Relaxed point defects in Zr4N5 (C2/m)

Each is one defect in a periodic cell, named by the atoms that it adds and removes. Nearby atoms may have rearranged, and its site needn't be the most stable one. Unless it was free, the lattice is the bulk crystal's, which may come from another functional.

One interstitial Cd atom (CdN40Zr32), relaxed in r2SCAN with the lattice free:
73
Lattice="4.2768 6.4488 -6.8558 -8.5536 0 13.7117 10.7655 0 0.0715" pbc="T T T"
Zr 10.856 4.835 -4.624
N 4.06 4.835 -4.318
N 5.734 3.2 -2.611
N 11.076 4.835 -2.544
Zr 4.275 4.835 -2.197
Zr 9.67 3.213 -2.133
N 2.987 3.198 -1.368
N 8.385 1.617 -1.227
N 8.367 4.835 -1.249
Zr 1.496 1.603 -0.861
Zr 6.818 3.236 -0.783
Zr 1.468 4.835 -0.818
Zr 6.818 6.434 -0.783
N 5.343 4.835 -0.156
N 0.053 0.009 0.021
N 5.422 1.611 -0.002
N 10.768 3.222 0.024
Zr 4.029 0.001 0.803
Zr 4.001 3.232 0.76
Zr 9.314 4.835 0.837
Zr 4.001 6.439 0.76
Zr 9.354 1.592 0.859
N 2.46 1.595 1.212
N 7.855 0.008 1.334
N 7.863 3.149 1.252
N 2.459 4.835 1.253
Zr 1.093 3.206 2.048
Zr 1.184 0.001 2.153
Zr 6.444 1.705 2.212
Cd 6.711 4.835 2.334
N -0.313 4.835 2.546
N 5.141 0.005 2.601
N -0.247 1.593 2.574
N 4.871 3.235 2.722
N 4.871 6.436 2.722
Zr 3.299 4.835 3.405
N 1.457 0.022 4.245
N 1.611 3.312 4.159
N 1.611 6.358 4.159
N 6.824 1.599 4.284
N 6.848 4.835 4.502
Zr 0.025 4.835 4.629
Zr 5.393 0.009 4.723
Zr 0.065 1.629 4.652
Zr 5.476 3.225 4.792
Zr 5.476 6.446 4.792
N -1.29 0.024 5.488
N -1.23 3.229 5.542
N -1.23 6.441 5.542
N 4.108 1.605 5.629
N 4.077 4.835 5.598
Zr -2.78 1.619 5.995
Zr 2.584 3.209 6.104
Zr -2.762 4.835 6.069
N 6.491 0 6.88
N 1.145 1.61 6.854
N -4.224 3.213 6.877
N 1.157 4.835 6.868
Zr 5.077 1.629 7.715
Zr -0.247 3.221 7.658
Zr 5.132 4.835 7.684
N 3.586 0.073 8.108
N -1.817 1.627 8.068
N 3.578 3.214 8.19
N -1.758 4.835 8.154
Zr -3.184 0.015 8.904
Zr -3.093 3.221 9.009
Zr 2.167 1.517 9.068
N -4.524 1.629 9.429
N 0.865 3.217 9.457
N 2.547 1.623 11.14
Zr -4.212 1.593 11.508
Zr -1.693 0.013 12.96
